Relaxed surfaces of OsSi4P4 (P1)

Miller indices refer to the conventional cell with roughly a = 5.0 Å, b = 5.6 Å, c = 6.2 Å, alpha = 85.5°, beta = 68.3°, gamma = 70.6°. A slab's termination, or an adsorbate's site, needn't be the most stable one. Unless it was free, the lattice is the bulk crystal's, which may come from another functional.

A (001) slab (3 Os, 12 P and 12 Si atoms), relaxed in r2SCAN+rVV10 with the first 13 atoms held:
27
Lattice="4.9533 0 0 1.8465 5.3158 0 0 0 30.9389" pbc="T T F"
Si 2.6 3.773 11.754
P 5.679 5.021 12.276
Si 5.079 1.422 12.926
P 3.602 2.959 13.681
Si 4.876 4.69 14.395
P 1.169 0.701 14.796
Si 2.227 2.617 15.498
Os 6.406 4.735 16.179
P 3.729 1.571 16.888
Si 4.88 3.482 17.49
P 3.006 4.73 18.012
Si 2.406 1.131 18.663
P 0.928 2.668 19.417
Si 2.192 0.969 7.825
P 1.321 3.083 7.78
Si 2.518 4.742 8.73
P 3.958 0.905 9.122
Si 4.981 2.934 9.655
Os 4.134 5.047 10.401
P 1.439 1.879 11.147
Si 2.205 4.408 20.129
P 3.45 0.428 20.521
Si 4.573 2.296 21.334
Os 3.8 4.451 21.937
P 0.936 1.248 22.798
Si 1.9 3.358 22.871
P 5.268 4.664 23.733

A (001) slab (4 Os, 16 P and 16 Si atoms), relaxed in r2SCAN+rVV10 with the first 12 atoms held:
36
Lattice="4.9533 0 0 1.8465 5.3158 0 0 0 36.6753" pbc="T T F"
P 1.169 0.701 14.796
Si 2.227 2.617 15.498
Os 6.406 4.735 16.179
P 3.729 1.571 16.888
Si 4.88 3.482 17.49
P 3.006 4.73 18.012
Si 2.406 1.131 18.663
P 0.928 2.668 19.417
Si 2.203 4.399 20.131
P 3.449 0.41 20.533
Si 4.507 2.326 21.234
Os 3.733 4.444 21.915
Si 2.207 0.97 7.812
P 1.334 3.086 7.789
Si 2.528 4.749 8.737
P 3.965 0.903 9.131
Si 4.994 2.931 9.66
Os 4.142 5.038 10.419
P 1.452 1.873 11.152
Si 2.614 3.764 11.765
P 5.687 5.01 12.285
Si 5.087 1.423 12.924
P 3.61 2.958 13.679
Si 4.875 4.689 14.409
P 1.051 1.282 22.629
Si 2.21 3.187 23.247
P 5.288 4.437 23.75
Si 4.663 0.862 24.403
P 3.177 2.375 25.178
Si 4.467 4.12 25.866
P 0.752 0.142 26.263
Si 1.869 2 27.087
Os 6.062 4.163 27.694
P 3.201 0.961 28.544
Si 4.155 3.067 28.605
P 2.566 4.355 29.487
